Relaxed structures: P21/c Pd7Se2(001) on F-43m AlSb(100)

5 cells of Pd7Se2(001) on 8 of AlSb(100), with [2-10] along [001]; the film is strained by +2.8% and −1.0% in the plane and −1.1% along its normal. The learned potential PET-MAD placed the film on the substrate, for up to three pairs of terminations. DFT then relaxed up to 6 Å on each side of the interface, with the rest of the substrate held and the rest of the film rigid, and the same atoms of each slab alone.

The interface (64 Al, 105 Pd, 64 Sb and 30 Se atoms), relaxed in r2SCAN+rVV10:
263
Lattice="8.7189 8.7189 0 -8.7189 8.7189 0 0 0 50.4" pbc="T T F"
Sb -1.899 4.371 6.942
Sb 1.915 4.372 6.936
Sb -6.259 8.73 6.942
Sb -2.444 8.731 6.936
Sb 2.46 8.73 6.942
Sb 6.275 8.731 6.936
Sb -1.899 13.09 6.942
Sb 1.915 13.091 6.936
Al 0.007 0.039 7.674
Al -4.352 4.399 7.674
Al 4.367 4.398 7.674
Al 0.007 8.758 7.674
Al -2.176 2.189 8.522
Al -6.535 6.549 8.522
Al 2.184 6.549 8.522
Al -2.163 6.553 8.522
Al -6.523 10.913 8.522
Al -2.176 10.908 8.522
Al 2.196 10.913 8.522
Al -2.163 15.272 8.522
Sb 0.01 2.143 10.114
Sb -4.349 6.503 10.114
Sb 4.37 6.503 10.114
Sb 0.01 6.577 10.12
Sb -4.35 10.936 10.12
Sb 0.01 10.862 10.114
Sb 4.369 10.936 10.12
Sb 0.01 15.296 10.12
Al 0 0 11.652
Al -4.359 4.359 11.652
Al 0 4.359 11.652
Al 4.359 4.359 11.652
Al -4.359 8.719 11.652
Al 0 8.719 11.652
Al 4.359 8.719 11.652
Al 0 13.078 11.652
Sb -2.18 4.359 13.193
Sb 2.18 4.359 13.193
Sb -6.539 8.719 13.193
Sb -2.18 8.719 13.193
Sb 2.18 8.719 13.193
Sb 6.539 8.719 13.193
Sb -2.18 13.078 13.193
Sb 2.18 13.078 13.193
Al -2.18 2.18 14.734
Al 2.18 2.18 14.734
Al -6.539 6.539 14.734
Al -2.18 6.539 14.734
Al 2.18 6.539 14.734
Al 6.539 6.539 14.734
Al -2.18 10.899 14.734
Al 2.18 10.899 14.734
Sb 0 2.18 16.276
Sb -4.359 6.539 16.276
Sb 0 6.539 16.276
Sb 4.359 6.539 16.276
Sb -4.359 10.899 16.276
Sb 0 10.899 16.276
Sb 4.359 10.899 16.276
Sb 0 15.258 16.276
Al 0 0 17.817
Al -4.359 4.359 17.817
Al 0 4.359 17.817
Al 4.359 4.359 17.817
Al -4.359 8.719 17.817
Al 0 8.719 17.817
Al 4.359 8.719 17.817
Al 0 13.078 17.817
Sb -2.18 4.359 19.358
Sb 2.18 4.359 19.358
Sb -6.539 8.719 19.358
Sb -2.18 8.719 19.358
Sb 2.18 8.719 19.358
Sb 6.539 8.719 19.358
Sb -2.18 13.078 19.358
Sb 2.18 13.078 19.358
Al -2.18 2.18 20.9
Al 2.18 2.18 20.9
Al -6.539 6.539 20.9
Al -2.18 6.539 20.9
Al 2.18 6.539 20.9
Al 6.539 6.539 20.9
Al -2.18 10.899 20.9
Al 2.18 10.899 20.9
Sb 0 2.18 22.441
Sb -4.359 6.539 22.441
Sb 0 6.539 22.441
Sb 4.359 6.539 22.441
Sb -4.359 10.899 22.441
Sb 0 10.899 22.441
Sb 4.359 10.899 22.441
Sb 0 15.258 22.441
Al 0 0 23.982
Al -4.359 4.359 23.982
Al 0 4.359 23.982
Al 4.359 4.359 23.982
Al -4.359 8.719 23.982
Al 0 8.719 23.982
Al 4.359 8.719 23.982
Al 0 13.078 23.982
Sb -2.151 4.406 25.492
Sb 2.161 4.404 25.515
Sb 6.507 8.69 25.523
Sb 2.19 8.81 25.48
Sb -2.185 8.879 25.51
Sb 2.156 13.096 25.525
Sb -6.508 8.756 25.572
Sb -2.208 13.158 25.576
Al -2.02 2.184 26.958
Al -2.249 6.642 26.981
Al 2.016 6.642 26.992
Al -6.458 6.523 27.126
Al 2.244 10.947 27.114
Al -6.062 11.036 27.129
Al 6.228 6.628 27.19
Al -2.389 11.07 27.256
Sb 0.278 1.699 28.235
Sb -0.035 9.3 28.432
Sb -4.158 9.213 28.469
Sb 4.572 11.483 28.463
Sb -0.19 14.681 28.472
Sb 4.023 5.826 28.642
Sb -4.197 5.702 28.657
Sb -0.179 5.796 28.696
Pd -4.434 11.895 28.835
Pd 1.904 7.504 29.306
Pd -2.189 7.379 29.435
Pd 2.089 10.445 29.507
Al 0.031 12.087 29.503
Pd 2.164 14.909 29.636
Pd 6.109 7.062 29.685
Pd -1.99 10.675 29.685
Al -6.486 8.62 29.825
Pd -0.168 17.034 29.846
Pd -0.169 3.584 30.023
Al 3.998 8.802 30.091
Al 2.229 3.168 30.214
Pd -4.74 10.021 30.944
Se -2.562 13.008 30.939
Se -1.404 1.559 30.996
Pd -0.135 8.593 30.957
Pd 4.42 11.115 31.051
Se 2.488 12.667 31.086
Pd -0.252 14.014 31.148
Pd 3.8 6.63 31.262
Pd 1.131 1.377 31.541
Se 1.286 6.286 31.622
Pd -1.199 5.738 31.654
Se -3.461 7.818 31.686
Pd 0.56 11.198 31.771
Pd 3.878 3.928 31.88
Pd 5.658 8.818 31.898
Pd -6.139 7.612 32.026
Pd -4.249 5.612 32.394
Pd 2.726 9.198 32.356
Pd 1.081 4.009 32.5
Pd -2.488 11.195 32.525
Pd -0.636 16.459 32.501
Pd -2.705 14.503 33
Se -2.457 4.172 33.313
Se -0.75 9.635 33.302
Pd -1.018 2.152 33.365
Se 0.952 14.837 33.361
Pd 0.622 7.604 33.484
Pd -4.425 9.243 33.534
Pd 2.419 12.724 33.503
Se 4.435 7.62 33.64
Se -5.994 11.125 33.594
Pd 2.825 5.696 33.839
Pd 4.66 10.858 33.804
Pd -2.281 7.337 33.873
Pd -0.528 12.754 33.857
Pd -7.482 9.059 34.04
Pd -0.604 5.172 34.542
Pd -5.761 6.809 34.647
Pd 6.412 8.677 34.64
Pd 1.16 10.409 34.574
Pd -4.029 12.288 34.582
Pd -3.971 4.679 35.196
Pd -2.281 9.983 35.223
Pd -0.62 15.22 35.215
Pd 1.081 3.012 35.302
Pd 2.828 8.277 35.311
Se -0.387 1.003 35.755
Se 1.357 6.234 35.755
Se -3.874 7.978 35.755
Se 3.101 11.466 35.755
Se -2.13 13.209 35.755
Pd -1.887 2.997 35.999
Pd 5.089 6.484 35.999
Pd -0.143 8.228 35.999
Pd -5.374 9.972 35.999
Pd 1.601 13.46 35.999
Pd 3.023 4.56 36.546
Pd -2.208 6.304 36.546
Pd -7.439 8.047 36.546
Pd 4.767 9.791 36.546
Pd -0.464 11.535 36.546
Pd 0.17 4.74 37.368
Pd -5.061 6.484 37.368
Pd 7.145 8.228 37.368
Pd 1.914 9.971 37.368
Pd -3.318 11.715 37.368
Pd 0.656 1.955 37.917
Pd 2.399 7.186 37.917
Pd -2.832 8.93 37.917
Pd 4.143 12.417 37.917
Pd -1.088 14.161 37.917
Se -2.178 4.387 38.152
Se 4.797 7.875 38.152
Se -0.435 9.618 38.152
Se -5.666 11.362 38.152
Se 1.309 14.85 38.152
Pd 4.955 5.339 38.672
Pd -0.276 7.083 38.672
Pd -5.507 8.826 38.672
Pd 6.699 10.57 38.672
Pd 1.468 12.314 38.672
Pd 2.312 4.834 39.405
Pd -2.919 6.578 39.405
Pd -8.15 8.322 39.405
Pd 4.056 10.066 39.405
Pd -1.175 11.809 39.405
Pd -0.389 3.744 39.831
Pd 6.586 7.232 39.831
Pd 1.355 8.976 39.831
Pd -3.877 10.719 39.831
Pd 3.099 14.207 39.831
Pd 1.952 2.142 40.268
Pd -3.28 3.885 40.268
Pd 3.695 7.373 40.268
Pd -1.536 9.117 40.268
Pd 0.208 14.348 40.268
Se 0.543 5.9 40.745
Se -4.688 7.644 40.745
Se 7.518 9.388 40.745
Se 2.287 11.132 40.745
Se -2.945 12.875 40.745
Pd 3.648 3.761 41.894
Pd -1.584 5.505 41.894
Pd -6.815 7.249 41.894
Pd 5.392 8.993 41.894
Pd 0.16 10.736 41.894
Pd -1.651 2.628 42.138
Pd 5.324 6.115 42.138
Pd 0.092 7.859 42.138
Pd -5.139 9.603 42.138
Pd 1.836 13.091 42.138
Pd 0.698 1.016 42.307
Pd 0.855 3.885 42.26
Pd -4.376 5.629 42.26
Pd 2.442 6.247 42.307
Pd -2.789 7.991 42.307
Pd 2.599 9.117 42.26
Pd -2.632 10.861 42.26
Pd 4.186 11.479 42.307
Pd -1.045 13.223 42.307
Pd -0.888 16.092 42.26
Se 2.316 2.428 43.521
Se -2.916 4.172 43.521
Se 4.06 7.659 43.521
Se -1.172 9.403 43.521
Se 0.572 14.634 43.521

The strained slab of P21/c Pd7Se2(001) alone (105 Pd and 30 Se atoms), relaxed in r2SCAN+rVV10:
135
Lattice="8.7189 8.7189 0 -8.7189 8.7189 0 0 0 26.88" pbc="T T F"
Se -4.506 8.223 6.637
Se 2.475 11.627 6.645
Se -2.66 13.342 6.718
Pd 2.243 3.782 6.986
Pd 3.115 9.367 7.038
Pd -1.942 11.099 7.043
Pd 0.48 15.992 7.012
Se 0.818 5.78 7.069
Pd -3.965 5.949 7.077
Se 7.798 9.274 7.152
Pd 0.561 8.27 7.631
Pd -1.204 3.09 7.675
Pd 5.8 6.882 7.704
Pd -4.684 10.395 7.744
Pd 2.149 13.809 7.744
Pd 2.845 6.686 8.091
Pd -2.551 8.514 8.053
Pd 4.386 12.05 8.087
Pd -0.739 13.729 8.116
Pd 1.116 1.452 8.159
Pd -1.246 6.065 8.383
Pd 5.745 9.611 8.442
Pd 0.762 11.258 8.362
Pd -5.993 7.761 8.488
Pd -4.268 13.039 8.5
Pd 0.961 4.447 9.244
Pd -0.707 16.643 9.314
Se -0.624 9.421 9.446
Se -2.425 4.159 9.525
Pd 2.913 9.611 9.593
Pd -2.352 11.143 9.602
Pd -3.995 6.009 9.666
Se 4.486 7.751 9.671
Se -5.997 11.435 9.698
Se 0.943 14.759 9.778
Pd -0.934 2.137 10.179
Pd 0.791 7.357 10.166
Pd -4.438 9.199 10.213
Pd 2.495 12.6 10.189
Pd -2.666 14.452 10.195
Pd 3.103 5.72 10.662
Pd -2.051 7.616 10.666
Pd -7.367 9.188 10.689
Pd 4.916 11.086 10.693
Pd -0.41 12.685 10.656
Pd -0.773 5.118 11.212
Pd 6.252 8.63 11.247
Pd 0.933 10.323 11.224
Pd -5.952 6.881 11.256
Pd -4.186 12.123 11.284
Pd 1.193 3.084 11.755
Pd -0.555 15.277 11.815
Pd -4.167 4.768 12.031
Pd 2.854 8.237 11.953
Pd -2.403 10.002 12.033
Se -0.48 1.048 12.389
Se 1.264 6.28 12.389
Se -3.967 8.023 12.389
Se 3.008 11.511 12.389
Se -2.224 13.255 12.389
Pd -1.98 3.042 12.633
Pd 4.995 6.53 12.633
Pd -0.236 8.273 12.633
Pd -5.468 10.017 12.633
Pd 1.508 13.505 12.633
Pd 2.93 4.605 13.181
Pd -2.301 6.349 13.181
Pd -7.533 8.093 13.181
Pd 4.674 9.836 13.181
Pd -0.558 11.58 13.181
Pd 0.076 4.785 14.002
Pd -5.155 6.529 14.002
Pd 7.051 8.273 14.002
Pd 1.82 10.017 14.002
Pd -3.411 11.76 14.002
Pd 0.562 2 14.552
Pd 2.306 7.231 14.552
Pd -2.925 8.975 14.552
Pd 4.05 12.463 14.552
Pd -1.182 14.206 14.552
Se -2.272 4.432 14.787
Se 4.703 7.92 14.787
Se -0.528 9.664 14.787
Se -5.759 11.407 14.787
Se 1.216 14.895 14.787
Pd 4.862 5.384 15.306
Pd -0.37 7.128 15.306
Pd -5.601 8.872 15.306
Pd 6.606 10.616 15.306
Pd 1.374 12.359 15.306
Pd 2.219 4.879 16.039
Pd -3.013 6.623 16.039
Pd -8.244 8.367 16.039
Pd 3.963 10.111 16.039
Pd -1.269 11.854 16.039
Pd -0.482 3.789 16.466
Pd 6.493 7.277 16.466
Pd 1.261 9.021 16.466
Pd -3.97 10.765 16.466
Pd 3.005 14.252 16.466
Pd 1.858 2.187 16.903
Pd -3.373 3.931 16.903
Pd 3.602 7.418 16.903
Pd -1.629 9.162 16.903
Pd 0.114 14.393 16.903
Se 0.45 5.946 17.38
Se -4.782 7.689 17.38
Se 7.425 9.433 17.38
Se 2.193 11.177 17.38
Se -3.038 12.921 17.38
Pd 3.554 3.807 18.529
Pd -1.677 5.55 18.529
Pd -6.908 7.294 18.529
Pd 5.298 9.038 18.529
Pd 0.067 10.782 18.529
Pd -1.745 2.673 18.773
Pd 5.23 6.161 18.773
Pd -0.001 7.904 18.773
Pd -5.232 9.648 18.773
Pd 1.743 13.136 18.773
Pd 0.605 1.061 18.942
Pd 0.762 3.931 18.895
Pd -4.469 5.675 18.895
Pd 2.349 6.293 18.942
Pd -2.883 8.036 18.942
Pd 2.506 9.162 18.895
Pd -2.725 10.906 18.895
Pd 4.093 11.524 18.942
Pd -1.139 13.268 18.942
Pd -0.982 16.137 18.895
Se 2.222 2.473 20.156
Se -3.009 4.217 20.156
Se 3.966 7.704 20.156
Se -1.265 9.448 20.156
Se 0.479 14.68 20.156

The interface (64 Al, 105 Pd, 64 Sb and 30 Se atoms), relaxed in r2SCAN+rVV10:
263
Lattice="8.7189 8.7189 0 -8.7189 8.7189 0 0 0 51.84" pbc="T T F"
Sb 2.084 4.363 6.74
Sb -2.275 8.722 6.74
Sb 6.444 8.722 6.74
Sb 2.084 13.082 6.74
Al 2.196 5.917 8.748
Al -2.163 10.276 8.748
Al 6.556 10.276 8.748
Al 2.197 14.636 8.748
Al 2.192 2.814 8.754
Al -2.167 7.173 8.754
Al 6.552 7.173 8.754
Al 2.192 11.533 8.754
Sb 0.013 2.181 10.149
Sb -4.346 6.54 10.149
Sb 4.373 6.54 10.149
Sb 0.017 6.556 10.143
Sb -4.342 10.915 10.143
Sb 0.013 10.9 10.149
Sb 4.377 10.915 10.143
Sb 0.017 15.274 10.143
Al -4.339 4.366 11.706
Al -0.022 4.369 11.694
Al -8.699 8.725 11.706
Al -4.381 8.729 11.694
Al 0.02 8.725 11.706
Al 4.338 8.729 11.694
Al -4.339 13.085 11.706
Al -0.022 13.088 11.694
Sb -2.18 4.359 13.234
Sb 2.18 4.359 13.234
Sb -6.539 8.719 13.234
Sb -2.18 8.719 13.234
Sb 2.18 8.719 13.234
Sb 6.539 8.719 13.234
Sb -2.18 13.078 13.234
Sb 2.18 13.078 13.234
Al -2.18 2.18 14.775
Al 2.18 2.18 14.775
Al -6.539 6.539 14.775
Al -2.18 6.539 14.775
Al 2.18 6.539 14.775
Al 6.539 6.539 14.775
Al -2.18 10.899 14.775
Al 2.18 10.899 14.775
Sb 0 2.18 16.317
Sb -4.359 6.539 16.317
Sb 0 6.539 16.317
Sb 4.359 6.539 16.317
Sb -4.359 10.899 16.317
Sb 0 10.899 16.317
Sb 4.359 10.899 16.317
Sb 0 15.258 16.317
Al 0 0 17.858
Al -4.359 4.359 17.858
Al 0 4.359 17.858
Al 4.359 4.359 17.858
Al -4.359 8.719 17.858
Al 0 8.719 17.858
Al 4.359 8.719 17.858
Al 0 13.078 17.858
Sb -2.18 4.359 19.399
Sb 2.18 4.359 19.399
Sb -6.539 8.719 19.399
Sb -2.18 8.719 19.399
Sb 2.18 8.719 19.399
Sb 6.539 8.719 19.399
Sb -2.18 13.078 19.399
Sb 2.18 13.078 19.399
Al -2.18 2.18 20.941
Al 2.18 2.18 20.941
Al -6.539 6.539 20.941
Al -2.18 6.539 20.941
Al 2.18 6.539 20.941
Al 6.539 6.539 20.941
Al -2.18 10.899 20.941
Al 2.18 10.899 20.941
Sb 0 2.18 22.482
Sb -4.359 6.539 22.482
Sb 0 6.539 22.482
Sb 4.359 6.539 22.482
Sb -4.359 10.899 22.482
Sb 0 10.899 22.482
Sb 4.359 10.899 22.482
Sb 0 15.258 22.482
Al 0 0 24.023
Al -4.359 4.359 24.023
Al 0 4.359 24.023
Al 4.359 4.359 24.023
Al -4.359 8.719 24.023
Al 0 8.719 24.023
Al 4.359 8.719 24.023
Al 0 13.078 24.023
Sb -2.18 4.359 25.564
Sb 2.18 4.359 25.564
Sb -6.539 8.719 25.564
Sb -2.18 8.719 25.564
Sb 2.18 8.719 25.564
Sb 6.539 8.719 25.564
Sb -2.18 13.078 25.564
Sb 2.18 13.078 25.564
Al -2.187 2.204 27.113
Al 2.083 2.155 27.072
Al -2.094 6.507 27.145
Al 2.201 6.565 27.064
Al -2.079 10.936 27.069
Al 2.205 10.884 27.124
Al 2.044 15.26 27.09
Al -2.182 15.222 27.172
Sb -4.355 11.055 28.401
Sb -4.428 6.413 28.486
Sb -0.05 2.139 28.667
Sb 4.298 6.449 28.67
Sb 0.128 6.529 28.713
Sb 4.35 10.937 28.665
Sb 0.046 11.085 28.658
Sb 0.007 15.092 28.788
Al -4.202 8.78 29.724
Al -0.334 8.837 30.067
Al 0.598 4.17 30.297
Al 3.732 4.182 30.282
Al 8.247 8.797 30.358
Al 5.155 8.272 30.461
Al 3.887 12.928 30.451
Al 0.551 13.083 30.739
Sb -2.184 5.082 30.777
Pd 2.261 5.945 30.92
Pd -1.023 11.182 31.13
Pd -4.476 6.643 31.168
Pd 4.194 10.373 31.225
Pd -3.935 10.913 31.209
Sb -2.366 13.516 31.162
Pd -2.395 8.565 31.273
Sb 2.202 8.666 31.313
Pd 0.932 15.733 31.258
Sb -6.341 9.295 31.387
Pd 6.874 7.333 31.836
Pd 2.145 3.176 32.001
Pd 2.368 13.596 32.252
Se -0.649 1.552 32.484
Pd -0.507 3.982 32.535
Pd 4.097 7.416 32.581
Pd -0.061 8.81 32.641
Pd -3.353 3.666 32.668
Pd 4.267 4.712 32.82
Se 0.639 6.3 32.883
Pd -1.82 6.402 33.001
Pd -0.45 13.877 32.987
Se -3.712 8.067 33.345
Pd 5.92 9.524 33.281
Se 3.102 11.465 33.294
Pd -2.385 10.456 33.411
Pd 0.59 11.358 33.441
Pd -6.233 7.724 33.465
Pd 2.418 9.246 34.031
Pd -0.287 16.972 33.956
Pd -4.284 5.841 34.213
Se -2.561 12.722 34.236
Pd 1.434 4.634 34.437
Pd 6.182 6.463 34.487
Se -6.047 11.32 34.672
Se 0.91 15.042 34.889
Pd -0.847 2.383 34.966
Se 4.504 8.247 35
Se -2.404 4.353 35.05
Pd 0.691 7.424 35.074
Se -0.649 9.595 35.09
Pd 2.374 12.999 35.066
Pd -4.423 9.49 35.153
Pd 4.679 11.056 35.351
Pd 3.489 6.019 35.457
Pd -2.23 7.485 35.543
Pd -7.236 9.383 35.648
Pd -0.406 12.804 35.634
Pd -4.166 12.254 36.096
Pd -5.787 7.041 36.213
Pd 6.511 8.878 36.168
Pd 1.26 10.582 36.211
Pd -0.541 5.265 36.269
Pd 1.282 3.131 36.834
Pd -0.582 15.379 36.816
Pd -4 4.837 36.889
Pd 2.909 8.379 36.904
Pd -2.266 10.146 36.863
Se -0.331 1.16 37.365
Se 1.413 6.391 37.365
Se -3.818 8.135 37.365
Se 3.157 11.623 37.365
Se -2.074 13.367 37.365
Pd -1.831 3.154 37.609
Pd 5.144 6.641 37.609
Pd -0.087 8.385 37.609
Pd -5.318 10.129 37.609
Pd 1.657 13.617 37.609
Pd 3.079 4.717 38.157
Pd -2.152 6.461 38.157
Pd -7.383 8.204 38.157
Pd 4.823 9.948 38.157
Pd -0.408 11.692 38.157
Pd 0.226 4.897 38.978
Pd -5.006 6.641 38.978
Pd 7.201 8.385 38.978
Pd 1.97 10.129 38.978
Pd -3.262 11.872 38.978
Pd 0.711 2.112 39.528
Pd 2.455 7.343 39.528
Pd -2.776 9.087 39.528
Pd 4.199 12.574 39.528
Pd -1.032 14.318 39.528
Se -2.123 4.544 39.763
Se 4.853 8.032 39.763
Se -0.379 9.775 39.763
Se -5.61 11.519 39.763
Se 1.365 15.007 39.763
Pd -1.964 2.009 40.282
Pd 5.011 5.496 40.282
Pd -0.22 7.24 40.282
Pd -5.452 8.984 40.282
Pd 1.524 12.471 40.282
Pd 2.368 4.991 41.015
Pd -2.863 6.735 41.015
Pd -8.095 8.479 41.015
Pd 4.112 10.223 41.015
Pd -1.119 11.966 41.015
Pd -0.333 3.901 41.441
Pd -5.564 5.645 41.441
Pd 6.642 7.389 41.441
Pd 1.411 9.133 41.441
Pd -3.821 10.877 41.441
Pd 2.007 2.299 41.878
Pd -3.224 4.043 41.878
Pd 3.751 7.53 41.878
Pd -1.48 9.274 41.878
Pd 0.264 14.505 41.878
Se 0.599 6.058 42.355
Se -4.633 7.801 42.355
Se 7.574 9.545 42.355
Se 2.343 11.289 42.355
Se -2.889 13.033 42.355
Pd 3.704 3.918 43.505
Pd -1.528 5.662 43.505
Pd -6.759 7.406 43.505
Pd 5.447 9.15 43.505
Pd 0.216 10.894 43.505
Pd -1.595 2.785 43.748
Pd 5.38 6.272 43.748
Pd 0.148 8.016 43.748
Pd -5.083 9.76 43.748
Pd 1.892 13.248 43.748
Pd 0.754 1.173 43.918
Pd 0.911 4.043 43.871
Pd -4.32 5.786 43.871
Pd 2.498 6.405 43.918
Pd -2.733 8.148 43.918
Pd 2.655 9.274 43.871
Pd -2.576 11.018 43.871
Pd 4.242 11.636 43.918
Pd -0.99 13.38 43.918
Pd -0.832 16.249 43.871
Se 2.372 2.585 45.132
Se -2.86 4.329 45.132
Se 4.115 7.816 45.132
Se -1.116 9.56 45.132
Se 0.628 14.791 45.132

The interface (64 Al, 105 Pd, 64 Sb and 30 Se atoms), relaxed in r2SCAN+rVV10:
263
Lattice="8.7189 8.7189 0 -8.7189 8.7189 0 0 0 50.4" pbc="T T F"
Sb -1.899 4.371 6.872
Sb 1.915 4.372 6.866
Sb -6.259 8.73 6.872
Sb -2.444 8.731 6.866
Sb 2.46 8.73 6.872
Sb 6.275 8.731 6.866
Sb -1.899 13.09 6.872
Sb 1.915 13.091 6.866
Al 0.007 0.039 7.605
Al -4.352 4.399 7.605
Al 4.367 4.398 7.605
Al 0.007 8.758 7.605
Al -2.176 2.189 8.453
Al -6.535 6.549 8.453
Al 2.184 6.549 8.453
Al -2.163 6.553 8.452
Al -6.523 10.913 8.452
Al -2.176 10.908 8.453
Al 2.196 10.913 8.452
Al -2.163 15.272 8.452
Sb 0.01 2.143 10.044
Sb -4.349 6.503 10.044
Sb 4.37 6.503 10.044
Sb 0.01 6.577 10.05
Sb -4.35 10.936 10.05
Sb 0.01 10.862 10.044
Sb 4.369 10.936 10.05
Sb 0.01 15.296 10.05
Al 0 0 11.582
Al -4.359 4.359 11.582
Al 0 4.359 11.582
Al 4.359 4.359 11.582
Al -4.359 8.719 11.582
Al 0 8.719 11.582
Al 4.359 8.719 11.582
Al 0 13.078 11.582
Sb -2.18 4.359 13.124
Sb 2.18 4.359 13.124
Sb -6.539 8.719 13.124
Sb -2.18 8.719 13.124
Sb 2.18 8.719 13.124
Sb 6.539 8.719 13.124
Sb -2.18 13.078 13.124
Sb 2.18 13.078 13.124
Al -2.18 2.18 14.665
Al 2.18 2.18 14.665
Al -6.539 6.539 14.665
Al -2.18 6.539 14.665
Al 2.18 6.539 14.665
Al 6.539 6.539 14.665
Al -2.18 10.899 14.665
Al 2.18 10.899 14.665
Sb 0 2.18 16.206
Sb -4.359 6.539 16.206
Sb 0 6.539 16.206
Sb 4.359 6.539 16.206
Sb -4.359 10.899 16.206
Sb 0 10.899 16.206
Sb 4.359 10.899 16.206
Sb 0 15.258 16.206
Al 0 0 17.748
Al -4.359 4.359 17.748
Al 0 4.359 17.748
Al 4.359 4.359 17.748
Al -4.359 8.719 17.748
Al 0 8.719 17.748
Al 4.359 8.719 17.748
Al 0 13.078 17.748
Sb -2.18 4.359 19.289
Sb 2.18 4.359 19.289
Sb -6.539 8.719 19.289
Sb -2.18 8.719 19.289
Sb 2.18 8.719 19.289
Sb 6.539 8.719 19.289
Sb -2.18 13.078 19.289
Sb 2.18 13.078 19.289
Al -2.18 2.18 20.83
Al 2.18 2.18 20.83
Al -6.539 6.539 20.83
Al -2.18 6.539 20.83
Al 2.18 6.539 20.83
Al 6.539 6.539 20.83
Al -2.18 10.899 20.83
Al 2.18 10.899 20.83
Sb 0 2.18 22.371
Sb -4.359 6.539 22.371
Sb 0 6.539 22.371
Sb 4.359 6.539 22.371
Sb -4.359 10.899 22.371
Sb 0 10.899 22.371
Sb 4.359 10.899 22.371
Sb 0 15.258 22.371
Al 0 0 23.913
Al -4.359 4.359 23.913
Al 0 4.359 23.913
Al 4.359 4.359 23.913
Al -4.359 8.719 23.913
Al 0 8.719 23.913
Al 4.359 8.719 23.913
Al 0 13.078 23.913
Sb -2.201 8.637 25.373
Sb 2.213 8.705 25.392
Sb 2.167 13.209 25.418
Sb -2.135 4.321 25.484
Sb 2.144 4.341 25.478
Sb -6.55 8.723 25.499
Sb 6.529 8.781 25.524
Sb -2.178 13.128 25.458
Al -2.169 10.837 26.816
Al 2.183 10.954 26.784
Al -2.113 6.525 26.982
Al 2.165 6.549 26.958
Al 2.152 2.18 27.064
Al -6.591 6.595 27.136
Al 6.437 6.592 27.051
Al -2.189 2.217 27.164
Sb 0.048 10.516 28.237
Sb -4.255 10.741 28.395
Sb -4.368 5.656 28.465
Sb 4.24 6.351 28.593
Sb 0.263 7.508 28.596
Sb 4.111 11.388 28.552
Sb -0.145 15.086 28.57
Sb 0.464 2.139 29.147
Pd -2.116 6.747 29.378
Pd -2.068 2.323 29.549
Pd -6.247 7.299 29.549
Al -4.047 8.432 29.874
Pd 3.977 4.127 29.987
Pd 1.696 9.253 30.069
Pd 0.065 17.147 30.128
Al -2.386 13.005 30.341
Al -1.098 4.605 30.369
Al 4.09 8.572 30.545
Pd -0.437 11.47 30.547
Pd 2.717 6.645 30.738
Pd 1.208 4.188 30.769
Pd -3.107 10.697 30.863
Pd 3.678 10.906 31.032
Pd -0.509 14.282 31.015
Pd -4.166 6.127 31.142
Pd 0.013 6.717 31.099
Se 6.446 8.405 31.149
Se 2.134 13.904 31.268
Pd 1.238 1.648 31.671
Se -2.983 3.759 31.712
Pd -2.285 8.296 31.701
Pd 5.182 6.083 31.765
Se -5.254 11.242 31.937
Pd -5.208 8.639 32.022
Se -0.058 9.402 31.959
Pd -1.463 1.879 32.373
Pd 1.366 11.982 32.506
Pd 1.23 15.873 32.451
Pd 2.94 4.617 32.954
Pd -1.721 5.628 32.954
Pd 4.815 9.066 32.97
Se 1.597 6.624 33.119
Pd -1.3 11.162 33.092
Se -1.892 13.516 33.169
Se 0.187 0.357 33.521
Pd 0.191 3.76 33.493
Se -3.627 7.18 33.501
Pd 2 9.02 33.633
Se 3.484 11.081 33.556
Pd 3.182 14.122 33.587
Pd 7.076 7.28 33.652
Pd -3.789 10.358 33.725
Pd -6.724 10.483 34.334
Pd 0.243 13.87 34.287
Pd -3.228 3.485 34.375
Pd 3.778 6.817 34.365
Pd -1.603 8.506 34.371
Pd 0.136 6.244 35.027
Pd -5.287 8.099 35.017
Pd -3.43 13.152 34.99
Pd 6.999 9.777 35.074
Pd 1.73 11.498 35.19
Se -1.294 4.31 35.532
Se 5.563 7.82 35.632
Se 0.262 9.534 35.615
Se -4.912 11.332 35.715
Se 2.057 14.779 35.674
Pd 2.305 4.544 35.771
Pd -2.927 6.288 35.771
Pd 4.048 9.776 35.771
Pd -1.183 11.52 35.771
Pd 0.561 16.751 35.771
Pd 0.24 2.62 36.319
Pd 1.983 7.851 36.319
Pd -3.248 9.595 36.319
Pd 3.727 13.082 36.319
Pd -1.504 14.826 36.319
Pd -2.614 2.8 37.14
Pd 4.361 6.288 37.14
Pd -0.87 8.031 37.14
Pd -6.101 9.775 37.14
Pd 0.874 13.263 37.14
Pd -0.385 5.246 37.69
Pd -5.616 6.99 37.69
Pd 6.591 8.734 37.69
Pd 1.359 10.477 37.69
Pd -3.872 12.221 37.69
Se 0.269 0.703 37.925
Se 2.013 5.934 37.925
Se -3.218 7.678 37.925
Se 3.757 11.166 37.925
Se -1.475 12.91 37.925
Pd 2.042 3.462 38.38
Pd -3.189 5.205 38.38
Pd 3.786 8.693 38.38
Pd -1.445 10.437 38.38
Pd 0.299 15.668 38.38
Pd -0.665 2.845 39.06
Pd 6.31 6.333 39.06
Pd 1.078 8.076 39.06
Pd -4.153 9.82 39.06
Pd 2.822 13.308 39.06
Pd 3.822 5.232 39.662
Pd -1.409 6.976 39.662
Pd -6.64 8.72 39.662
Pd 5.566 10.464 39.662
Pd 0.335 12.207 39.662
Pd 0.995 5.384 40.156
Pd -4.237 7.128 40.156
Pd 7.97 8.872 40.156
Pd 2.738 10.616 40.156
Pd -2.493 12.36 40.156
Se -1.528 4.568 40.653
Se 5.447 8.056 40.653
Se 0.216 9.8 40.653
Se -5.016 11.543 40.653
Se 1.959 15.031 40.653
Pd 1.316 2.393 40.808
Pd -3.916 4.137 40.808
Pd 3.06 7.625 40.808
Pd -2.172 9.368 40.808
Pd -0.428 14.6 40.808
Pd -1.428 2.257 41.893
Pd 5.547 5.745 41.893
Pd 0.315 7.488 41.893
Pd -4.916 9.232 41.893
Pd 2.059 12.72 41.893
Pd 2.934 4.615 42.247
Pd -2.297 6.359 42.247
Pd -7.528 8.103 42.247
Pd 4.678 9.847 42.247
Pd -0.553 11.591 42.247
Pd 0.096 4.465 42.563
Pd -5.136 6.208 42.563
Pd 7.071 7.952 42.563
Pd 1.839 9.696 42.563
Pd -3.392 11.44 42.563
Pd 1.875 2.162 43.304
Pd -3.357 3.906 43.304
Pd 3.619 7.394 43.304
Pd -1.613 9.137 43.304
Pd 0.131 14.369 43.304
Se -0.187 0.961 43.544
Se 1.557 6.192 43.544
Se -3.674 7.936 43.544
Se 3.301 11.424 43.544
Se -1.931 13.167 43.544
